Relaxed point defects in CdCa3O8 (P2)

Each is one defect in a periodic cell, named by the atoms that it adds and removes. Nearby atoms may have rearranged, and its site needn't be the most stable one. Unless it was free, the lattice is the bulk crystal's, which may come from another functional.

Ca in place of one O atom (Ca19Cd6O47, charge +2), loosely relaxed in r2SCAN:
72
Lattice="6.7235 -7.2718 0.0518 3.2364 7.2718 -6.1391 3.4871 7.2718 6.191" pbc="T T T"
O 4.421 7.575 -5.15
O 4.457 4.095 -4.996
O 7.701 2.421 -4.896
O 10.549 1.24 -4.102
O 7.263 6.554 -4.068
O 3.659 4.808 -3.958
O 7.083 -0.499 -3.927
O 7.201 3.375 -3.822
Ca 9.002 4.938 -3.661
Ca 4.921 6.561 -3.141
Ca 8.254 -2.359 -2.953
Ca 8.444 1.242 -3.043
Ca 5.283 10.015 -2.991
Ca 4.801 3.056 -2.87
O 9.81 3.141 -2.177
O 6.192 8.121 -2.054
O 9.588 -0.508 -2.032
O 6.062 -2.297 -1.927
O 2.598 3.119 -1.939
O 9.565 6.514 -1.928
O 6.366 1.628 -1.838
O 5.769 5.008 -1.565
Cd 7.546 3.81 -1.407
O 5.373 0.826 -1.056
O 5.431 -3.239 -0.952
O 8.824 -1.188 -0.951
O 9.142 2.381 -1.048
O 2.028 2.252 -0.865
O 8.748 5.78 -0.906
O 5.682 11.477 -0.936
O 8.827 9.526 -0.834
O 5.076 3.999 -0.703
O 5.51 8.134 -0.742
Cd 6.697 -0.842 -0.237
Cd 6.621 -4.868 0.065
Ca 3.314 -3.118 0.065
Ca 3.271 0.549 0.125
Ca 10.05 0.524 0.129
Ca 10.223 4.141 0.106
Cd 6.652 13.283 0.079
Ca 2.963 4.161 0.216
Cd 6.49 6.295 0.235
Ca 10.04 7.752 0.16
Cd 6.733 9.763 0.236
Ca 6.032 2.37 0.636
O 4.621 -1.268 0.801
O 7.818 0.786 1.043
O 7.834 3.896 0.953
O 4.395 5.872 1.098
O 4.553 9.634 1.126
O 11.223 5.988 1.161
O 7.897 7.789 1.154
O 7.8 -1.924 1.397
O 7.625 -3.396 1.524
O 4.025 2.509 1.695
O 7.172 4.833 1.942
O 10.552 3.136 2.237
O 3.903 6.805 2.155
O 7.122 1.224 2.284
O 7.242 8.513 2.293
Ca 8.506 -0.495 3.176
Ca 8.39 3.069 3.155
Ca 5.027 4.881 3.158
Ca 8.354 6.68 3.17
Ca 5.034 8.559 3.215
Ca 5.042 1.087 3.33
O 2.808 4.807 3.877
O 9.577 1.284 4.166
O 6.166 3.056 4.173
O 6.239 6.681 4.195
O 8.964 0.513 5.309
O 5.545 5.882 5.254

Ca in place of one O atom (Ca19Cd6O47, charge -2), loosely relaxed in r2SCAN:
72
Lattice="6.7235 -7.2718 0.0518 3.2364 7.2718 -6.1391 3.4871 7.2718 6.191" pbc="T T T"
O 7.773 2.33 -5.105
O 4.361 4.208 -5.046
O 10.586 1.368 -4.115
O 7.135 3.132 -3.997
O 3.767 4.996 -3.913
Ca 8.456 1.193 -3.185
Ca 8.332 5.082 -3.131
Ca 5.148 6.655 -3.066
Ca 5.056 10.398 -3.076
Ca 8.325 -2.311 -3.044
Ca 4.844 3.092 -2.936
O 6.26 1.11 -2.239
O 9.572 3.18 -2.221
O 6.235 -2.441 -2.089
O 2.62 3.164 -2.066
O 6.276 4.888 -2.12
O 6.043 8.516 -2.061
O 9.597 -0.566 -2.041
O 9.572 6.885 -2.004
O 9.136 2.173 -1.198
O 5.628 0.324 -1.148
Cd 7.052 2.98 -1.122
O 5.503 -3.145 -0.992
O 8.95 5.983 -0.993
O 5.46 11.254 -0.958
O 8.898 -1.297 -0.928
O 2.054 2.377 -0.926
O 5.536 7.735 -0.893
O 8.692 9.458 -0.551
O 4.935 2.846 -0.474
Cd 6.773 5.952 -0.131
Ca 3.243 -3.236 -0.039
Ca 10.098 0.461 0.044
Ca 3.615 0.808 -0.033
Ca 10.054 4.126 -0.028
Cd 6.684 -4.742 0.105
Cd 6.772 -1.11 0.055
Ca 3.265 4.157 0.099
Ca 9.938 7.798 0.182
Cd 6.708 9.681 0.189
Cd 6.752 13.499 0.167
O 7.881 4.121 0.591
O 4.613 -1.228 0.941
O 7.831 -2.948 1.027
O 1.391 0.474 1.037
O 4.63 5.873 1.041
O 11.324 5.933 1
O 4.553 9.514 0.969
O 7.909 0.626 1.127
O 7.814 7.413 1.279
Ca 6.003 3.192 1.434
O 4.136 -0.253 1.997
O 10.69 3.139 2.059
O 3.882 6.725 2.051
O 10.656 6.694 2.12
O 7.187 1.376 2.206
O 7.233 8.46 2.182
O 7.332 -2.275 2.266
O 3.905 3.179 2.253
O 6.947 4.625 2.936
Ca 8.622 3.072 3.064
Ca 5.082 8.58 3.115
Ca 8.397 -0.423 3.185
Ca 8.312 6.511 3.254
Ca 4.76 5.081 3.404
Ca 5.009 1.448 3.546
O 6.445 3.516 3.84
O 9.691 1.27 4.045
O 6.179 6.922 4.293
O 2.717 5.174 4.439
O 9.05 0.738 5.294
O 5.65 6.013 5.356

Ca in place of one O atom (Ca19Cd6O47, charge -4), loosely relaxed in r2SCAN:
72
Lattice="6.7235 -7.2718 0.0518 3.2364 7.2718 -6.1391 3.4871 7.2718 6.191" pbc="T T T"
Ca 6.858 3.804 -5.801
O 8.241 1.949 -5.245
O 4.325 4.347 -5.072
Ca 9.309 0.034 -4.599
O 3.636 5.016 -3.917
O 7.133 -0.261 -3.692
O 6.786 3.542 -3.602
Ca 5.146 6.579 -3.247
Ca 4.705 9.609 -3.09
Ca 7.854 1.715 -2.88
Ca 4.794 3.232 -2.899
Ca 8.253 4.997 -2.881
Ca 8.195 -2.123 -2.841
O 10.021 0.472 -2.543
O 6.034 -2.336 -2.128
O 2.64 3.197 -2.094
O 6.312 8.154 -2.099
O 9.441 3.22 -1.958
O 9.548 6.794 -1.934
O 5.849 1.499 -1.71
O 5.981 5.287 -1.547
O 5.618 10.935 -1.48
O 2.208 2.267 -1.012
O 5.596 -3.136 -0.946
O 5.421 0.334 -0.894
O 8.818 2.432 -0.839
O 5.331 4.155 -0.832
O 8.89 5.994 -0.837
O 5.619 8.15 -0.789
O 8.925 9.589 -0.82
O 8.714 -1.457 -0.711
Cd 6.909 12.995 -0.583
Ca 9.976 0.398 -0.271
Cd 6.874 -4.853 -0.076
Ca 3.321 0.423 0.009
Ca 10.271 4.185 -0.002
Cd 6.738 -1.216 0.103
Cd 6.685 2.578 0.132
Ca 3.166 4.134 0.133
Cd 6.759 9.844 0.141
Cd 6.728 6.351 0.192
Ca 10.272 7.62 0.169
O 11.731 5.775 0.403
O 4.573 -1.396 0.972
O 4.615 2.182 0.988
O 4.525 5.951 0.984
O 4.554 9.643 1.015
O 7.854 0.656 1.053
O 1.424 0.784 1.111
O 8.001 4.148 1.067
O 8.022 7.926 1.107
O 7.876 -3.423 1.424
O 7.118 -2.341 2.105
O 4.071 -0.522 2.073
O 3.984 3.029 2.057
O 10.66 3.235 2.141
O 7.301 5.04 2.058
O 3.897 6.773 2.067
O 7.279 8.655 2.193
O 7.279 1.322 2.273
Ca 8.435 -0.628 2.995
Ca 5.168 4.86 2.961
Ca 5.063 8.615 3.036
Ca 8.474 3.129 3.135
Ca 5.142 1.311 3.17
Ca 8.534 6.838 3.171
O 2.943 4.698 3.725
O 9.712 1.392 4.006
O 6.239 6.744 4.017
O 6.315 3.092 4.186
O 9.234 0.303 4.922
O 5.809 5.788 5.093

Ca in place of one O atom (Ca19Cd6O47, charge -1, atomic moments summing to 0.9 μB), loosely relaxed in r2SCAN:
72
Lattice="6.7235 -7.2718 0.0518 3.2364 7.2718 -6.1391 3.4871 7.2718 6.191" pbc="T T T"
O 7.781 2.346 -5.089
O 4.377 4.212 -5.046
O 10.586 1.344 -4.122
O 7.135 3.137 -3.978
O 3.767 5 -3.924
Ca 8.457 1.206 -3.173
Ca 8.331 5.082 -3.126
Ca 5.137 6.659 -3.058
Ca 5.052 10.387 -3.078
Ca 8.331 -2.306 -3.04
Ca 4.834 3.097 -2.942
O 6.264 1.122 -2.228
O 9.577 3.172 -2.194
O 6.232 -2.445 -2.096
O 2.617 3.155 -2.069
O 6.278 4.893 -2.082
O 6.037 8.515 -2.053
O 9.59 -0.539 -2.032
O 9.546 6.839 -1.963
O 5.637 0.325 -1.15
O 9.075 2.235 -1.144
Cd 7.023 3 -1.113
O 5.51 -3.165 -1.004
O 5.467 11.248 -0.956
O 8.892 -1.284 -0.928
O 2.064 2.339 -0.945
O 8.926 5.961 -0.934
O 5.518 7.755 -0.88
O 8.739 9.532 -0.616
O 4.926 2.835 -0.48
Ca 3.611 0.777 -0.051
Cd 6.733 5.965 -0.11
Ca 3.284 -3.203 -0.001
Ca 10.086 4.144 -0.005
Cd 6.699 -4.75 0.105
Cd 6.772 -1.11 0.055
Ca 10.081 0.47 0.057
Ca 3.245 4.151 0.085
Ca 9.961 7.827 0.165
Cd 6.739 9.693 0.169
Cd 6.738 13.508 0.171
O 7.86 4.11 0.697
O 4.615 -1.238 0.934
O 7.828 -2.95 1.024
O 1.399 0.461 1.027
O 4.611 5.859 1.034
O 11.319 5.95 1.003
O 4.568 9.517 0.962
O 7.873 0.663 1.16
O 7.828 7.452 1.227
Ca 5.963 3.112 1.413
O 4.136 -0.264 1.987
O 3.874 6.72 2.042
O 10.706 3.139 2.056
O 10.657 6.712 2.12
O 7.251 8.462 2.172
O 7.322 -2.292 2.268
O 7.158 1.359 2.279
O 3.911 3.157 2.266
O 6.957 4.677 2.851
Ca 8.663 3.039 3.08
Ca 5.097 8.565 3.095
Ca 8.38 -0.446 3.197
Ca 8.402 6.549 3.199
Ca 4.702 5.062 3.38
Ca 4.985 1.391 3.552
O 6.497 3.614 3.754
O 9.717 1.225 4.032
O 6.202 6.838 4.246
O 2.706 5.184 4.461
O 9.043 0.756 5.285
O 5.644 5.995 5.322

Ca in place of one O atom (Ca19Cd6O47, charge -3, atomic moments summing to 0.9 μB), loosely relaxed in r2SCAN:
72
Lattice="6.7235 -7.2718 0.0518 3.2364 7.2718 -6.1391 3.4871 7.2718 6.191" pbc="T T T"
O 8.251 1.972 -5.29
O 4.295 4.371 -5.107
Ca 9.406 0.139 -4.615
O 3.71 5.072 -3.916
O 7.179 -0.329 -3.83
O 6.809 3.553 -3.652
Ca 5.171 6.675 -3.188
Ca 4.763 9.752 -3.05
Ca 8.241 -2.211 -2.907
Ca 7.923 1.77 -2.943
Ca 4.834 3.24 -2.915
Ca 8.251 5.024 -2.903
O 10.038 0.57 -2.56
O 6.067 -2.332 -2.185
O 2.676 3.169 -2.145
O 6.333 8.267 -2.079
O 5.943 1.413 -1.857
O 9.426 3.269 -1.946
O 9.554 6.805 -1.936
O 5.975 5.257 -1.561
O 5.533 11.051 -1.271
O 2.208 2.272 -1.054
O 5.622 -3.107 -0.991
O 5.439 0.371 -0.923
O 8.797 2.447 -0.854
O 8.726 -1.464 -0.79
O 5.353 4.116 -0.83
O 8.89 6.017 -0.833
O 5.623 8.097 -0.786
O 8.911 9.594 -0.797
Cd 6.84 12.926 -0.527
Ca 9.96 0.406 -0.291
Cd 6.902 -4.799 -0.075
Ca 3.319 0.429 0
Cd 6.771 -1.207 0.063
Cd 6.676 2.524 0.103
Ca 3.178 4.135 0.099
Ca 10.153 4.17 0.081
Ca 10.247 7.706 0.114
Cd 6.72 6.293 0.192
Cd 6.748 9.783 0.173
Ca 3.63 -3.407 0.305
O 11.626 5.765 0.724
O 4.598 -1.351 0.956
O 7.86 0.657 1.037
O 4.608 2.191 0.974
O 4.523 5.942 0.977
O 4.523 9.608 1.027
O 1.485 0.864 1.121
O 7.956 4.122 1.089
O 8.027 7.869 1.119
O 7.901 -3.38 1.402
O 3.983 3.034 2.049
O 7.113 -2.318 2.077
O 4.072 -0.499 2.062
O 7.276 5.004 2.096
O 3.885 6.734 2.074
O 10.615 3.147 2.183
O 7.285 8.646 2.181
O 7.287 1.3 2.27
Ca 8.435 -0.642 2.98
Ca 5.143 4.849 2.984
Ca 5.056 8.562 3.043
Ca 5.149 1.32 3.149
Ca 8.468 3.088 3.159
Ca 8.494 6.802 3.162
O 2.877 4.648 3.763
O 6.235 6.719 4.027
O 9.685 1.239 4.111
O 6.314 3.079 4.207
O 9.175 0.168 5.02
O 5.758 5.794 5.109

Cd in place of one Ca atom (Ca17Cd7O48, charge -2), loosely relaxed in r2SCAN:
72
Lattice="6.7235 -7.2718 0.0518 3.2364 7.2718 -6.1391 3.4871 7.2718 6.191" pbc="T T T"
O 7.772 2.303 -5.102
O 4.442 4.122 -5.051
O 4.489 7.598 -5.116
O 10.514 1.184 -4.056
O 7.176 -0.514 -4.001
O 7.191 3.179 -4.032
O 3.775 4.886 -3.937
Ca 8.548 4.973 -3.169
Cd 5.028 10.197 -3.15
Ca 8.3 -2.332 -3.022
Ca 5.003 3.082 -3.031
Ca 4.989 6.71 -2.999
Ca 8.504 1.58 -2.751
O 9.852 3.444 -2.384
O 6.182 1.271 -2.24
O 6.245 4.928 -2.116
O 9.539 -0.524 -1.991
O 2.753 3.079 -2.039
O 9.57 6.798 -1.995
O 6.192 8.535 -2.01
O 6.169 -2.287 -1.943
O 5.472 0.691 -1.061
O 5.484 -3.222 -0.991
O 2.099 2.227 -0.983
O 5.494 4.198 -1.025
O 8.877 -1.342 -0.923
O 8.876 5.985 -0.941
O 5.483 7.774 -0.915
O 8.84 9.554 -0.833
O 5.646 11.587 -0.787
O 8.61 2.064 -0.527
Ca 9.959 3.907 -0.177
Cd 6.727 -0.914 -0.091
Ca 3.341 0.499 0.004
Ca 3.335 4.127 0.008
Cd 6.724 6.086 -0.011
Cd 6.666 -4.851 0.115
Ca 3.354 -3.131 0.052
Cd 6.693 2.543 0.131
Ca 10.098 7.748 0.137
Cd 6.682 9.731 0.081
Ca 9.91 0.481 0.198
Cd 6.676 13.325 0.192
O 4.557 -1.274 0.948
O 4.545 2.302 0.937
O 8.006 -3.353 1.04
O 4.594 5.892 1.014
O 4.553 9.534 1.015
O 7.856 4.405 1.082
O 11.224 5.899 1.077
O 7.884 7.766 1.069
O 7.789 0.339 1.499
O 7.444 -2.114 1.622
O 3.951 -0.49 2.083
O 3.981 3.078 2.091
O 10.639 3.096 2.138
O 3.938 6.678 2.12
O 7.179 1.5 2.181
O 7.237 8.56 2.175
O 7.277 4.92 2.362
Ca 8.494 3.095 3.122
Ca 5.111 4.907 3.148
Ca 8.463 6.74 3.118
Ca 5.073 8.531 3.116
Ca 5.129 1.298 3.152
Ca 8.497 -0.775 3.3
O 9.604 1.183 4.034
O 2.959 4.644 4.001
O 6.238 3.115 4.223
O 6.265 6.721 4.179
O 5.579 5.914 5.249
O 9.081 0.531 5.286

Cd in place of one Ca atom (Ca17Cd7O48, charge -4), loosely relaxed in r2SCAN:
72
Lattice="6.7235 -7.2718 0.0518 3.2364 7.2718 -6.1391 3.4871 7.2718 6.191" pbc="T T T"
O 7.994 2.103 -5.347
O 7.627 3.171 -4.38
O 3.763 4.923 -4.2
O 7.167 -0.518 -4.027
O 3.914 8.547 -3.972
Ca 5.003 6.636 -3.182
Ca 8.42 1.298 -3.121
Ca 4.985 3.034 -3.103
Ca 5.002 10.374 -2.981
Ca 8.216 -2.308 -2.897
Ca 8.408 4.735 -2.833
Ca 5.101 -0.311 -2.682
O 6.393 1.541 -2.456
O 6.181 4.798 -2.289
O 9.606 -0.525 -2.062
O 2.864 3.211 -2.093
O 9.428 6.666 -1.985
O 6.198 8.544 -2.028
O 9.643 2.993 -1.908
O 6.305 -2.024 -1.53
O 5.664 7.423 -1.201
O 5.373 -3.092 -1.101
O 2.128 2.447 -1.041
O 5.601 4.3 -1.003
O 5.639 11.558 -0.99
O 8.957 -1.256 -0.915
O 8.909 9.525 -0.884
O 8.892 2.294 -0.819
O 8.918 5.814 -0.836
O 5.19 0.451 -0.497
Cd 6.56 2.2 -0.322
Cd 6.716 -4.69 -0.19
Ca 3.381 -3.101 -0.007
Ca 10.262 0.511 -0.049
Ca 3.384 4.206 0.007
Cd 6.789 9.685 -0.029
Cd 3.192 0.711 0.063
Ca 10.06 7.667 0.112
Cd 6.695 13.358 0.053
Cd 6.818 6.025 0.151
Cd 6.453 -1.023 0.407
Ca 10.214 3.881 0.407
O 4.835 9.37 0.634
O 1.043 0.701 0.839
O 4.626 5.946 0.996
O 7.948 -3.232 1.086
O 7.925 0.627 1.079
O 4.53 2.47 1.085
O 7.804 4.075 1.069
O 11.295 5.892 1.108
O 7.907 7.845 1.104
O 8.025 11.309 1.055
O 4.359 -1.565 1.435
O 3.906 6.763 2.03
O 7.259 -2.347 2.086
O 3.821 -0.337 2.061
O 3.903 3.274 2.194
O 7.367 4.983 2.235
O 7.193 1.176 2.267
O 7.247 8.452 2.299
O 10.393 3.36 2.618
Ca 4.97 8.819 2.847
Ca 8.466 -0.553 3.085
Ca 5.064 1.324 3.083
Ca 8.337 3.048 3.102
Ca 5.152 5.028 3.118
O 2.947 4.967 3.921
O 6.142 6.829 4.15
O 9.585 1.246 4.195
O 6.206 3.13 4.164
O 8.899 0.299 5.139
O 5.581 5.938 5.256

Cd in place of one Ca atom (Ca17Cd7O48, charge -1, atomic moments summing to 0.9 μB), loosely relaxed in r2SCAN:
72
Lattice="6.7235 -7.2718 0.0518 3.2364 7.2718 -6.1391 3.4871 7.2718 6.191" pbc="T T T"
O 7.799 2.289 -5.117
O 4.447 4.137 -5.059
O 4.463 7.674 -5.122
O 7.173 -0.495 -3.983
O 10.501 1.196 -4.005
O 7.169 3.126 -4.043
O 3.771 4.906 -3.958
Ca 8.434 4.922 -3.08
Cd 4.999 10.198 -3.105
Ca 8.309 -2.338 -3.001
Ca 4.986 3.09 -3.028
Ca 4.994 6.709 -3.009
Ca 8.409 1.422 -2.89
O 6.161 1.278 -2.168
O 9.748 3.295 -2.245
O 6.212 4.915 -2.082
O 6.17 -2.299 -1.957
O 9.527 -0.544 -1.974
O 2.758 3.088 -2.028
O 9.547 6.764 -1.994
O 6.193 8.571 -2.011
O 5.496 -3.221 -0.982
O 5.498 0.644 -0.988
O 2.119 2.25 -0.954
O 5.508 4.153 -0.989
O 8.877 -1.339 -0.879
O 8.881 5.958 -0.917
O 5.52 7.764 -0.934
O 8.86 9.556 -0.86
O 5.662 11.612 -0.818
O 8.727 2.193 -0.684
Ca 10.056 4.041 -0.055
Ca 3.355 -3.141 0.042
Cd 6.704 -1.021 -0.038
Ca 3.344 0.491 0.027
Ca 3.343 4.113 0.034
Cd 6.734 6.063 0.026
Cd 6.702 -4.842 0.094
Ca 10.047 0.517 0.101
Cd 6.729 2.499 0.099
Ca 10.097 7.755 0.109
Cd 6.715 9.747 0.068
Cd 6.687 13.358 0.155
O 4.532 -1.301 0.989
O 4.582 2.283 0.976
O 4.596 5.897 0.99
O 4.588 9.565 1.014
O 7.972 -3.279 1.132
O 7.869 4.3 1.088
O 11.245 5.935 1.1
O 7.901 7.759 1.068
O 7.936 0.493 1.198
O 7.232 -2.172 1.794
O 3.926 -0.506 2.11
O 3.962 3.071 2.095
O 10.647 3.114 2.132
O 3.943 6.709 2.075
O 7.242 1.344 2.204
O 7.252 8.557 2.167
O 7.267 4.916 2.319
Ca 5.117 1.282 3.143
Ca 8.482 3.094 3.128
Ca 5.075 4.912 3.14
Ca 8.454 6.74 3.141
Ca 5.092 8.539 3.115
Ca 8.455 -0.617 3.155
O 2.828 4.731 3.932
O 9.644 1.224 4.036
O 6.253 3.101 4.182
O 6.263 6.72 4.178
O 9.066 0.541 5.245
O 5.574 5.913 5.245

Cd in place of one Ca atom (Ca17Cd7O48, charge -3, atomic moments summing to 0.9 μB), loosely relaxed in r2SCAN:
72
Lattice="6.7235 -7.2718 0.0518 3.2364 7.2718 -6.1391 3.4871 7.2718 6.191" pbc="T T T"
O 7.896 2.174 -5.248
O 7.324 3.06 -4.183
O 3.727 4.911 -4.148
O 7.142 -0.501 -3.995
O 10.58 1.274 -3.91
Ca 5.004 6.643 -3.214
Ca 4.968 3.037 -3.083
Ca 8.406 1.281 -3.048
Ca 4.992 10.379 -2.988
Ca 8.193 -2.326 -2.896
Ca 8.401 4.819 -2.941
Ca 5.027 -0.397 -2.805
O 6.331 1.466 -2.28
O 6.194 4.801 -2.313
O 2.849 3.199 -2.073
O 6.202 8.511 -2.093
O 9.576 -0.54 -2.033
O 9.596 3.056 -1.954
O 9.437 6.698 -1.997
O 6.182 -2.058 -1.599
O 5.656 7.421 -1.235
O 5.405 -3.168 -1.008
O 2.14 2.412 -1.021
O 5.599 4.32 -1.028
O 5.634 11.567 -0.99
O 8.916 -1.265 -0.887
O 8.9 2.306 -0.861
O 8.904 5.834 -0.87
O 8.888 9.513 -0.884
O 5.319 0.573 -0.616
Cd 6.64 2.37 -0.155
Cd 6.721 -4.762 -0.101
Ca 3.369 -3.139 0.027
Ca 10.274 0.508 -0.039
Cd 3.256 0.696 0.019
Ca 3.376 4.206 0.011
Cd 6.79 9.689 -0.046
Cd 6.809 6.049 0.125
Ca 10.057 7.675 0.107
Cd 6.694 13.344 0.076
Cd 6.659 -0.976 0.229
Ca 10.228 3.888 0.384
O 4.843 9.369 0.61
O 1.076 0.661 0.887
O 4.63 5.941 0.998
O 7.958 -3.228 1.076
O 7.98 0.66 1.084
O 4.543 2.444 1.065
O 7.808 4.096 1.069
O 11.273 5.925 1.132
O 7.916 7.824 1.131
O 7.997 11.329 1.084
O 4.58 -1.511 1.182
O 3.889 -0.44 1.96
O 3.923 6.76 2.04
O 7.281 -2.323 2.064
O 7.206 1.22 2.24
O 3.911 3.238 2.174
O 7.337 4.96 2.24
O 7.248 8.471 2.301
O 10.398 3.351 2.582
Ca 4.969 8.828 2.836
Ca 8.465 -0.533 3.106
Ca 5.07 1.301 3.078
Ca 8.367 3.062 3.145
Ca 5.134 5.02 3.135
O 2.941 4.973 3.92
O 9.599 1.25 4.21
O 6.195 3.115 4.168
O 6.176 6.802 4.2
O 8.914 0.332 5.187
O 5.588 5.906 5.287

Cd in place of one O atom (Ca18Cd7O47, charge +2), loosely relaxed in r2SCAN:
72
Lattice="6.7235 -7.2718 0.0518 3.2364 7.2718 -6.1391 3.4871 7.2718 6.191" pbc="T T T"
O 8.005 2.119 -5.041
Cd 9.426 0.193 -4.691
O 7.196 2.961 -4.085
O 3.787 5.096 -4.146
O 7.058 -0.471 -3.915
Ca 4.946 10.235 -3.192
Ca 4.919 3.128 -3.088
Ca 8.31 -2.362 -3.017
Ca 8.388 4.907 -3.042
Ca 5.171 6.686 -2.984
Ca 7.949 1.379 -2.563
O 9.619 -0.268 -2.295
O 6.241 4.802 -2.233
O 2.828 3.214 -2.111
O 6.184 8.546 -2.088
O 6.193 -2.337 -2.006
O 9.498 3.026 -1.988
O 9.511 6.753 -1.994
O 5.909 1.486 -1.751
O 8.918 -1.04 -1.192
O 5.49 11.307 -1.084
O 5.51 -3.178 -0.977
O 2.227 2.385 -1.035
O 5.576 4.396 -0.962
O 5.586 7.755 -0.95
O 5.345 0.401 -0.917
O 8.878 5.93 -0.906
O 8.869 9.581 -0.878
O 8.87 2.38 -0.777
Cd 6.897 12.948 -0.384
Cd 6.909 -4.622 -0.038
Ca 3.425 -3.203 0.031
Cd 6.68 -1.118 0.032
Ca 3.405 4.209 -0.019
Cd 6.712 9.634 0.03
Ca 3.247 0.547 0.083
Ca 10.119 0.557 0.073
Ca 10.108 4.157 0.069
Cd 6.764 6.078 0.1
Ca 10.014 7.779 0.061
Cd 6.669 2.588 0.172
O 7.963 -2.812 0.936
O 4.563 2.316 0.946
O 4.576 -1.402 0.994
O 7.911 0.505 1.028
O 4.566 6.007 1.001
O 4.596 9.611 1.017
O 7.894 11.417 1.029
O 7.957 4.191 1.104
O 7.892 7.791 1.083
O 11.239 6.036 1.177
O 1.283 1.184 1.413
O 3.972 -0.531 2.044
O 3.931 3.124 2.034
O 3.903 6.759 2.117
O 7.267 -2.439 2.204
O 7.298 1.29 2.156
O 10.645 3.114 2.162
O 7.291 4.898 2.24
O 7.265 8.557 2.21
Ca 5.13 4.895 3.029
Ca 8.435 -0.594 3.086
Ca 5.109 1.293 3.086
Ca 5.09 8.569 3.112
Ca 8.487 3.069 3.165
Ca 8.372 6.726 3.202
O 2.89 4.741 3.859
O 6.274 3.084 4.147
O 6.194 6.759 4.136
O 9.674 1.202 4.345
O 5.748 5.876 5.24
O 9.075 0.205 5.291

Cd in place of one O atom (Ca18Cd7O47, charge -2), loosely relaxed in r2SCAN:
72
Lattice="6.7235 -7.2718 0.0518 3.2364 7.2718 -6.1391 3.4871 7.2718 6.191" pbc="T T T"
O 7.788 2.347 -5.096
O 4.362 4.238 -5.047
O 10.584 1.362 -4.118
O 7.145 3.133 -3.978
O 3.772 4.986 -3.887
Ca 8.47 1.189 -3.197
Ca 8.327 5.091 -3.108
Ca 5.068 10.393 -3.09
Ca 8.326 -2.315 -3.049
Ca 4.848 3.078 -2.954
Ca 5.16 6.645 -3.044
O 6.219 -2.522 -2.196
O 6.28 1.078 -2.242
O 9.584 3.198 -2.228
O 2.609 3.168 -2.052
O 6.285 4.861 -2.061
O 6.07 8.518 -2.062
O 9.583 -0.579 -2.018
O 9.565 6.864 -1.98
O 5.653 0.282 -1.152
O 9.155 2.185 -1.211
Cd 7.054 2.929 -1.107
O 8.949 5.968 -0.961
O 5.484 11.258 -0.978
O 5.575 -2.976 -0.929
O 8.864 -1.305 -0.913
O 2.043 2.374 -0.915
O 5.548 7.735 -0.9
O 4.879 2.78 -0.533
O 8.708 9.466 -0.534
Cd 6.769 5.927 -0.098
Ca 3.267 -3.213 -0.026
Ca 10.096 0.47 0.04
Ca 3.61 0.779 -0.023
Ca 10.096 4.128 -0.048
Cd 6.671 -4.713 0.08
Cd 6.756 -1.115 0.12
Ca 3.279 4.162 0.08
Cd 6.766 13.488 0.147
Ca 9.953 7.807 0.184
Cd 6.72 9.684 0.185
O 7.91 4.063 0.615
O 4.567 9.516 0.942
O 4.587 -1.215 0.979
O 4.592 5.923 1.05
O 11.355 5.928 0.978
O 7.885 -2.998 1.069
O 1.389 0.457 1.051
O 7.909 0.655 1.144
Cd 5.943 3.22 1.324
O 7.815 7.402 1.281
O 4.106 -0.256 2.046
O 10.703 3.136 2.037
O 10.682 6.688 2.095
O 3.852 6.764 2.07
O 7.33 -2.248 2.241
O 7.103 1.36 2.186
O 7.229 8.45 2.179
O 3.956 3.171 2.261
Ca 8.56 3.072 2.898
O 6.933 4.608 2.932
Ca 5.072 8.595 3.113
Ca 8.396 -0.419 3.207
Ca 8.321 6.488 3.253
Ca 4.791 5.091 3.378
Ca 5.05 1.459 3.55
O 6.475 3.536 3.918
O 9.641 1.349 4.039
O 6.179 6.931 4.276
O 2.729 5.173 4.403
O 9.052 0.741 5.285
O 5.659 6.031 5.353

Cd in place of one O atom (Ca18Cd7O47, charge -4), loosely relaxed in r2SCAN:
72
Lattice="6.7235 -7.2718 0.0518 3.2364 7.2718 -6.1391 3.4871 7.2718 6.191" pbc="T T T"
Ca 6.839 3.812 -5.793
O 8.213 1.972 -5.231
O 4.357 4.367 -5.084
Cd 9.27 0.046 -4.523
O 3.64 4.883 -3.876
O 7.115 -0.244 -3.66
O 6.776 3.563 -3.583
Ca 5.12 6.516 -3.296
Ca 4.723 9.604 -3.068
Ca 8.194 -2.136 -2.874
Ca 7.847 1.742 -2.864
Ca 4.8 3.179 -2.869
Ca 8.258 5.005 -2.882
O 10.058 0.49 -2.538
O 6.033 -2.346 -2.128
O 2.633 3.175 -2.075
O 6.292 8.1 -2.119
O 9.453 3.225 -1.955
O 9.556 6.791 -1.94
O 5.853 1.486 -1.671
O 5.956 5.302 -1.535
O 5.622 10.974 -1.484
O 2.191 2.245 -0.996
O 5.585 -3.15 -0.949
O 5.422 0.303 -0.892
O 8.832 2.441 -0.831
O 5.333 4.15 -0.828
O 8.899 5.997 -0.837
O 5.623 8.196 -0.8
O 8.924 9.583 -0.834
O 8.725 -1.457 -0.732
Cd 6.95 13.141 -0.519
Ca 9.989 0.392 -0.265
Cd 6.848 -4.889 -0.084
Ca 3.333 0.42 0.005
Ca 10.284 4.196 -0.005
Cd 6.748 -1.242 0.087
Ca 3.163 4.133 0.124
Cd 6.768 9.887 0.133
Cd 6.687 2.588 0.151
Cd 6.719 6.374 0.184
Ca 10.294 7.625 0.172
O 11.746 5.776 0.47
O 4.575 -1.401 0.976
O 7.853 0.641 1.035
O 4.594 2.195 0.999
O 4.527 5.943 0.985
O 4.562 9.655 1.009
O 1.377 0.692 1.053
O 8.003 4.163 1.065
O 8.031 7.918 1.1
O 7.876 -3.458 1.417
O 3.898 6.791 2.047
O 7.123 -2.367 2.092
O 4.059 -0.523 2.067
O 3.953 3.029 2.073
O 10.655 3.236 2.135
O 7.287 5.042 2.056
O 7.268 1.325 2.244
O 7.281 8.656 2.174
Ca 8.433 -0.636 2.964
Ca 5.149 4.865 2.979
Ca 5.069 8.62 3.025
Ca 8.46 3.134 3.127
Ca 5.132 1.306 3.174
Ca 8.519 6.824 3.166
O 2.966 4.777 3.794
O 9.704 1.396 3.967
O 6.244 6.755 4.008
O 6.308 3.089 4.172
O 9.177 0.333 4.874
O 5.836 5.789 5.085
